Relaxed structures from a DFT study of NH adsorbed on Si-terminated CoSi2(111) precovered with 16.1 Si per nm²

They can include metastable forms and reference structures, such as a clean host or a free molecule. Learned potentials proposed many of the starting structures, and made any amorphous part.

A slab (Co36HNSi90), relaxed in rev-vdW-DF2 with the first 54 atoms held:
128
Lattice="11.3475 0 0 -5.6737 9.8272 0 0 0 27.5" pbc="T T F"
Si 0 2.184 6
Si 3.783 2.184 6
Si 7.565 2.184 6
Si -1.891 5.46 6
Si 1.891 5.46 6
Si 5.674 5.46 6
Si -3.782 8.735 6
Si 0 8.735 6
Si 3.783 8.735 6
Co 1.891 1.092 6.772
Co 5.674 1.092 6.772
Co 9.456 1.092 6.772
Co 0 4.368 6.772
Co 3.783 4.368 6.772
Co 7.565 4.368 6.772
Co -1.891 7.643 6.772
Co 1.891 7.643 6.772
Co 5.674 7.643 6.772
Si 0 0 7.544
Si 3.783 0 7.544
Si 7.565 0 7.544
Si -1.891 3.276 7.544
Si 1.891 3.276 7.544
Si 5.674 3.276 7.544
Si -3.783 6.552 7.544
Si 0 6.552 7.544
Si 3.783 6.552 7.544
Si 1.891 1.092 9.088
Si 5.674 1.092 9.088
Si 9.456 1.092 9.088
Si 0 4.368 9.088
Si 3.783 4.368 9.088
Si 7.565 4.368 9.088
Si -1.891 7.643 9.088
Si 1.891 7.643 9.088
Si 5.674 7.643 9.088
Co 0 0 9.861
Co 3.783 0 9.861
Co 7.565 0 9.861
Co -1.891 3.276 9.861
Co 1.891 3.276 9.861
Co 5.674 3.276 9.861
Co -3.783 6.552 9.861
Co 0 6.552 9.861
Co 3.783 6.552 9.861
Si 0 2.184 10.633
Si 3.783 2.184 10.633
Si 7.565 2.184 10.633
Si -1.891 5.46 10.633
Si 1.891 5.46 10.633
Si 5.674 5.46 10.633
Si -3.782 8.735 10.633
Si 0 8.735 10.633
Si 3.783 8.735 10.633
Si -1.865 3.264 12.183
Si 1.921 3.26 12.181
Si 5.705 3.264 12.186
Si -3.754 6.529 12.178
Si 0.021 6.524 12.186
Si 3.822 6.524 12.185
Si -5.644 9.808 12.182
Si -1.86 9.808 12.183
Si 1.924 9.825 12.182
Co 0.027 2.171 12.937
Co 3.805 2.17 12.936
Co 1.917 5.438 12.948
Co -3.757 8.721 12.944
Co 0.034 8.722 12.926
Co 3.805 8.719 12.93
Co 7.59 2.189 12.966
Co -1.881 5.437 12.979
Co 5.712 5.438 12.981
Si 1.91 1.081 13.708
Si 5.693 1.084 13.696
Si 9.477 1.083 13.693
Si 0.017 4.351 13.712
Si 3.805 4.351 13.716
Si -1.867 7.634 13.693
Si 1.911 7.626 13.695
Si 5.691 7.635 13.701
Si 7.585 4.355 13.783
Si 0.022 2.167 15.232
Si 3.803 2.17 15.236
Si 1.915 5.426 15.244
Si -3.761 8.722 15.24
Si 0.041 8.719 15.215
Si 3.791 8.715 15.218
Si 7.585 2.192 15.273
Si -1.883 5.442 15.286
Si 5.709 5.443 15.29
Co 5.693 1.068 16.024
Co 9.476 1.064 16.016
Co 1.913 7.614 16.037
Co -1.84 7.662 16.021
Co 5.671 7.659 16.036
Co 1.911 1.077 16.053
Co 0.016 4.342 16.055
Co 3.812 4.343 16.06
Co 7.583 4.344 16.231
Si 0.026 6.527 16.747
Si -3.754 6.55 16.72
Si 1.908 9.8 16.736
Si 0.02 0.013 16.767
Si 3.796 0.008 16.758
Si -1.851 3.229 16.815
Si 5.668 3.229 16.829
Si 1.911 3.261 16.78
Si 3.793 6.527 16.754
Si 5.676 1.001 18.315
Si 9.468 1.015 18.311
Si -1.739 7.743 18.323
Si 5.523 7.77 18.349
Si 1.9 1.086 18.374
Si -0.003 4.328 18.376
Si 3.812 4.33 18.382
Si 1.899 7.586 18.364
Si 7.573 4.087 18.552
Si -3.789 6.987 19.125
Si 9.559 3.072 19.441
Si 1.903 3.267 19.423
Si 0.005 6.511 19.419
Si 3.785 6.516 19.426
Si 1.901 9.773 19.387
Si 3.802 0.033 19.464
Si -0.022 0.061 19.461
Si 5.58 3.054 19.464
N 7.526 5.399 19.737
H 7.478 5.135 20.722

A slab (Co36HNSi90), relaxed in rev-vdW-DF2 with the first 54 atoms held:
128
Lattice="11.3475 0 0 -5.6737 9.8272 0 0 0 27.5" pbc="T T F"
Si 0 2.184 6
Si 3.783 2.184 6
Si 7.565 2.184 6
Si -1.891 5.46 6
Si 1.891 5.46 6
Si 5.674 5.46 6
Si -3.782 8.735 6
Si 0 8.735 6
Si 3.783 8.735 6
Co 1.891 1.092 6.772
Co 5.674 1.092 6.772
Co 9.456 1.092 6.772
Co 0 4.368 6.772
Co 3.783 4.368 6.772
Co 7.565 4.368 6.772
Co -1.891 7.643 6.772
Co 1.891 7.643 6.772
Co 5.674 7.643 6.772
Si 0 0 7.544
Si 3.783 0 7.544
Si 7.565 0 7.544
Si -1.891 3.276 7.544
Si 1.891 3.276 7.544
Si 5.674 3.276 7.544
Si -3.783 6.552 7.544
Si 0 6.552 7.544
Si 3.783 6.552 7.544
Si 1.891 1.092 9.088
Si 5.674 1.092 9.088
Si 9.456 1.092 9.088
Si 0 4.368 9.088
Si 3.783 4.368 9.088
Si 7.565 4.368 9.088
Si -1.891 7.643 9.088
Si 1.891 7.643 9.088
Si 5.674 7.643 9.088
Co 0 0 9.861
Co 3.783 0 9.861
Co 7.565 0 9.861
Co -1.891 3.276 9.861
Co 1.891 3.276 9.861
Co 5.674 3.276 9.861
Co -3.783 6.552 9.861
Co 0 6.552 9.861
Co 3.783 6.552 9.861
Si 0 2.184 10.633
Si 3.783 2.184 10.633
Si 7.565 2.184 10.633
Si -1.891 5.46 10.633
Si 1.891 5.46 10.633
Si 5.674 5.46 10.633
Si -3.782 8.735 10.633
Si 0 8.735 10.633
Si 3.783 8.735 10.633
Si -1.859 3.264 12.186
Si 1.918 3.264 12.183
Si 5.704 3.26 12.181
Si -3.743 6.523 12.185
Si 0.029 6.529 12.178
Si 3.804 6.524 12.186
Si -5.64 9.826 12.182
Si -1.861 9.808 12.182
Si 1.922 9.808 12.183
Co 3.81 2.17 12.936
Co 7.587 2.169 12.937
Co 5.7 5.437 12.948
Co -3.76 8.719 12.93
Co 0.025 8.72 12.944
Co 3.817 8.722 12.926
Co 0.025 2.19 12.966
Co -1.852 5.438 12.981
Co 1.902 5.436 12.978
Si 1.912 1.083 13.693
Si 5.692 1.081 13.708
Si 9.476 1.084 13.696
Si 3.8 4.35 13.712
Si 7.588 4.351 13.716
Si -1.874 7.634 13.702
Si 1.915 7.634 13.691
Si 5.694 7.625 13.695
Si 0.02 4.356 13.784
Si 3.805 2.167 15.232
Si 7.585 2.17 15.236
Si 5.698 5.425 15.244
Si -3.774 8.714 15.218
Si 0.021 8.722 15.24
Si 3.823 8.72 15.214
Si 0.02 2.193 15.273
Si -1.855 5.444 15.291
Si 1.901 5.442 15.285
Co 1.911 1.064 16.016
Co 9.476 1.068 16.025
Co 5.695 7.615 16.037
Co -1.893 7.659 16.038
Co 1.943 7.662 16.017
Co 5.693 1.077 16.054
Co 3.799 4.342 16.054
Co 7.595 4.343 16.061
Co 0.019 4.345 16.232
Si 3.808 6.527 16.745
Si 0.03 6.551 16.723
Si -5.657 9.801 16.736
Si 3.803 0.013 16.767
Si 7.58 0.008 16.759
Si 1.933 3.228 16.816
Si 9.451 3.229 16.828
Si 5.693 3.261 16.78
Si 7.575 6.527 16.754
Si 1.902 1.016 18.31
Si 9.456 1 18.316
Si 2.036 7.741 18.319
Si 5.681 1.085 18.375
Si 3.778 4.328 18.375
Si 7.592 4.33 18.382
Si 5.678 7.586 18.364
Si -2.047 7.77 18.35
Si 0.008 4.088 18.551
Si -0.013 6.988 19.13
Si 1.991 3.072 19.441
Si 5.682 3.266 19.423
Si 3.782 6.513 19.417
Si 7.563 6.515 19.426
Si 5.682 9.773 19.386
Si 7.582 0.03 19.465
Si 3.759 0.061 19.462
Si 9.359 3.056 19.46
N -0.036 5.399 19.738
H -0.096 5.132 20.722

A slab (Co36HNSi90), relaxed in rev-vdW-DF2 with the first 54 atoms held:
128
Lattice="11.3475 0 0 -5.6737 9.8272 0 0 0 27.5" pbc="T T F"
Si 0 2.184 6
Si 3.783 2.184 6
Si 7.565 2.184 6
Si -1.891 5.46 6
Si 1.891 5.46 6
Si 5.674 5.46 6
Si -3.782 8.735 6
Si 0 8.735 6
Si 3.783 8.735 6
Co 1.891 1.092 6.772
Co 5.674 1.092 6.772
Co 9.456 1.092 6.772
Co 0 4.368 6.772
Co 3.783 4.368 6.772
Co 7.565 4.368 6.772
Co -1.891 7.643 6.772
Co 1.891 7.643 6.772
Co 5.674 7.643 6.772
Si 0 0 7.544
Si 3.783 0 7.544
Si 7.565 0 7.544
Si -1.891 3.276 7.544
Si 1.891 3.276 7.544
Si 5.674 3.276 7.544
Si -3.783 6.552 7.544
Si 0 6.552 7.544
Si 3.783 6.552 7.544
Si 1.891 1.092 9.088
Si 5.674 1.092 9.088
Si 9.456 1.092 9.088
Si 0 4.368 9.088
Si 3.783 4.368 9.088
Si 7.565 4.368 9.088
Si -1.891 7.643 9.088
Si 1.891 7.643 9.088
Si 5.674 7.643 9.088
Co 0 0 9.861
Co 3.783 0 9.861
Co 7.565 0 9.861
Co -1.891 3.276 9.861
Co 1.891 3.276 9.861
Co 5.674 3.276 9.861
Co -3.783 6.552 9.861
Co 0 6.552 9.861
Co 3.783 6.552 9.861
Si 0 2.184 10.633
Si 3.783 2.184 10.633
Si 7.565 2.184 10.633
Si -1.891 5.46 10.633
Si 1.891 5.46 10.633
Si 5.674 5.46 10.633
Si -3.782 8.735 10.633
Si 0 8.735 10.633
Si 3.783 8.735 10.633
Si -1.858 3.257 12.181
Si 1.918 3.272 12.186
Si 5.702 3.259 12.183
Si -3.753 6.535 12.183
Si 0.039 6.532 12.184
Si 3.809 6.537 12.178
Si -5.657 9.806 12.186
Si -1.847 9.802 12.182
Si 1.927 9.804 12.184
Co 0.021 2.172 12.946
Co 3.806 2.163 12.928
Co 7.595 2.17 12.937
Co -1.864 5.44 12.937
Co 5.7 5.444 12.946
Co -3.753 8.726 12.928
Co 1.919 5.46 12.98
Co 0.043 8.711 12.965
Co 3.796 8.712 12.98
Si 1.907 1.083 13.695
Si 5.698 1.08 13.693
Si 9.473 1.08 13.716
Si 0.019 4.36 13.716
Si 3.805 4.352 13.698
Si 7.585 4.356 13.709
Si -1.869 7.629 13.693
Si 5.698 7.632 13.698
Si 1.911 7.633 13.78
Si 0.006 2.18 15.245
Si 3.793 2.157 15.215
Si 7.588 2.171 15.233
Si -1.869 5.446 15.233
Si 5.697 5.446 15.244
Si -3.753 8.739 15.215
Si 1.918 5.457 15.286
Si 0.041 8.712 15.27
Si 3.798 8.713 15.286
Co 1.898 1.088 16.038
Co 5.684 1.086 16.019
Co 3.814 4.312 16.032
Co -1.881 7.637 16.019
Co 5.737 7.643 16.032
Co 9.463 1.081 16.062
Co 0.013 4.367 16.062
Co 7.586 4.356 16.054
Co 1.899 7.639 16.226
Si 3.807 6.537 16.712
Si -1.887 9.825 16.737
Si 0.011 0.002 16.756
Si 7.566 0.027 16.823
Si -1.874 3.266 16.783
Si 1.895 3.265 16.756
Si 5.714 3.256 16.765
Si -3.745 6.527 16.765
Si -0.023 6.537 16.823
Si 5.641 1.115 18.312
Si 3.85 4.148 18.347
Si -1.926 7.661 18.313
Si 5.9 7.695 18.347
Si 1.877 1.101 18.365
Si 9.451 1.075 18.382
Si 7.6 4.348 18.376
Si 0.013 4.382 18.381
Si 1.682 7.765 18.548
Si 4.19 6.318 19.09
Si 0.007 -0.001 19.426
Si 3.773 0.006 19.385
Si -1.861 3.259 19.429
Si 1.896 3.271 19.426
Si 7.463 0.169 19.453
Si 5.749 3.208 19.462
Si -3.684 6.522 19.463
Si -0.195 6.556 19.453
N 2.826 7.111 19.724
H 2.604 7.234 20.713
